Computed properties of Mg3ZnN2O (P4/mmm)

This crystal was modelled from Ca3BeN2O (P4/mmm; itself a constructed crystal) by replacing Ca by Mg, then replacing Be by Zn.

Our DFT code relaxed the cell in r2SCAN, with our DFT code's soft PAW datasets, plane waves to 500 eV, Gaussian smearing of 0.1 eV. A copy was also relaxed with the hybrid HSE06 (our DFT code) and PBEsol (our DFT code).

Computing times, on virtual CPUs of a shared AMD EPYC server
Method | k-points | One run
r2SCAN (our DFT code) | 13×13×5 | 40 s on 1 CPU
PBEsol (our DFT code) | 13×13×5 | 33 s on 1 CPU
TM (VASP) | 13×13×5 | not given
r2SCAN (our DFT code, second run) | 13×13×5 | 25 s on 1 CPU
HSE06 (our DFT code) | 12×12×5 | 32 s on 6 CPUs
RPA@r2SCAN (VASP) | n/a | not given
One run is the wall time to compute the 7-atom cell from scratch, at fixed geometry with those k-points, plus any analysis of its bands, orbitals and charges, which differs between methods. The RPA's time for a cell covers about twenty starts of its program, on the primitive cell and several k-meshes, which count as one run.

{"space_group": "P4/mmm (No. 123)", "abc_angstrom": [3.088, 3.088, 8.145], "angles": [90, 90, 90], "sites": [["Zn", "1b", 0, 0, 0.5], ["N", "2g", 0, 0, 0.2754], ["O", "1c", 0.5, 0.5, 0], ["Mg", "1a", 0, 0, 0], ["Mg", "2h", 0.5, 0.5, 0.2481]]}

Property | r2SCAN | HSE06 | PBEsol
Band gap (eV) | 0.73 | 1.35 | 0.37
Formation energy (eV/atom) | −1.259 | −1.100 | −1.148
Volume per atom (Å³) | 11.10 | 11.13 | 11.11
Bulk modulus (GPa) | 131 | 130 | 126
Harmonic-mean electron mass (m_e) | 0.497 | 0.487 | 0.462
Shear modulus (GPa) | 73 | 70 | 69

In r2SCAN the gap is direct; the valence edge is mainly N p; the conduction edge is mainly Zn p and Mg p. The machine-learned potential CHGNet 0.3.0 disagrees on the shear modulus, giving 34 GPa. The cohesive energies that follow leave out zero-point motion and spin-orbit coupling. Auxiliary-field quantum Monte Carlo (AFQMC, in our DFT code with VASP) gives a cohesive energy of 3.88 ± 0.07 eV/atom at the r2SCAN geometry, while PBEsol gives 4.14, r2SCAN gives 3.97, Hartree-Fock gives 2.15 and the RPA on Hartree-Fock's orbitals gives 3.57.

At 0 K, PBEsol finds no imaginary vibration at the zone centre. The RPA's numerical error is about 5 meV per atom in a crystal with a clear gap and 15 in one without, or at times three times that, so it doesn't resolve smaller differences. In RPA@r2SCAN (VASP), at the r2SCAN geometry, this crystal's formation energy from the elements is −1.262 eV/atom.